Relaxed structures: Fm-3m Ac(111) on Fm-3m Cu(111)

3 cells of Ac(111) on 7 of Cu(111), with [1-21] along [2-31]; the film is strained by −3.6% and −3.6% in the plane and +1.8% along its normal. The learned potential PET-MAD placed the film on the substrate, for up to three pairs of terminations. DFT then relaxed up to 6 Å on each side of the interface, with the rest of the substrate held and the rest of the film rigid, and the same atoms of each slab alone.

The interface (Ac12Cu42), relaxed in r2SCAN+rVV10:
54
Lattice="-1.262 6.5574 0 -5.0479 -4.3716 0 0 0 35.84" pbc="T T F"
Cu -5.047 -1.462 6.765
Cu -2.523 -1.462 6.765
Cu -3.785 0.724 6.765
Cu -1.261 0.724 6.765
Cu -5.047 2.91 6.765
Cu -2.523 2.91 6.765
Cu -1.261 5.095 6.765
Cu -5.048 -2.92 8.793
Cu -3.786 -0.734 8.793
Cu -1.262 -0.734 8.793
Cu -5.048 1.452 8.793
Cu -2.524 1.452 8.793
Cu -3.786 3.638 8.793
Cu -1.262 3.638 8.793
Cu -3.781 -2.184 10.825
Cu -5.043 0.002 10.825
Cu -2.519 0.002 10.825
Cu -6.305 2.188 10.825
Cu -3.781 2.188 10.825
Cu -1.257 2.188 10.825
Cu -2.519 4.374 10.825
Cu -5.05 -1.462 12.882
Cu -2.526 -1.457 12.861
Cu -3.789 0.738 12.88
Cu -1.266 0.734 12.882
Cu -5.059 2.907 12.882
Cu -2.522 2.915 12.879
Cu -1.254 5.096 12.875
Cu -3.78 -0.723 14.897
Cu -1.242 -0.745 14.885
Cu -2.52 1.469 14.945
Cu -3.799 3.629 14.892
Cu -1.242 3.622 14.941
Cu -5.058 -2.931 14.956
Cu -5.043 1.446 14.96
Cu -3.769 -2.15 16.933
Cu -2.478 -0.029 16.906
Cu -2.552 4.347 16.896
Cu -5.019 -0.009 17.044
Cu -3.796 2.204 17.035
Cu -1.265 6.516 17.041
Cu -1.259 2.176 17.107
Ac -4.317 -2.958 19.713
Ac -3.042 0.685 19.689
Ac -1.769 4.329 19.709
Ac -4.634 -0.81 22.949
Ac -0.848 -0.089 22.939
Ac -3.372 2.817 22.947
Ac -4.28 -2.976 26.226
Ac -3.018 0.667 26.226
Ac -1.756 4.31 26.226
Ac -2.608 -1.5 29.364
Ac -5.132 1.414 29.364
Ac -1.346 2.143 29.364

The strained slab of Fm-3m Ac(111) alone (Ac12), relaxed in r2SCAN+rVV10:
12
Lattice="-1.262 6.5574 0 -5.0479 -4.3716 0 0 0 23.04" pbc="T T F"
Ac -5.051 -3.625 6.664
Ac -3.788 0.019 6.667
Ac -2.527 3.661 6.664
Ac -5.386 -1.47 9.793
Ac -1.6 -0.741 9.794
Ac -4.124 2.174 9.794
Ac -5.017 -3.643 13.107
Ac -3.755 0 13.107
Ac -2.493 3.643 13.107
Ac -3.345 -2.167 16.245
Ac -5.869 0.747 16.245
Ac -2.083 1.476 16.245
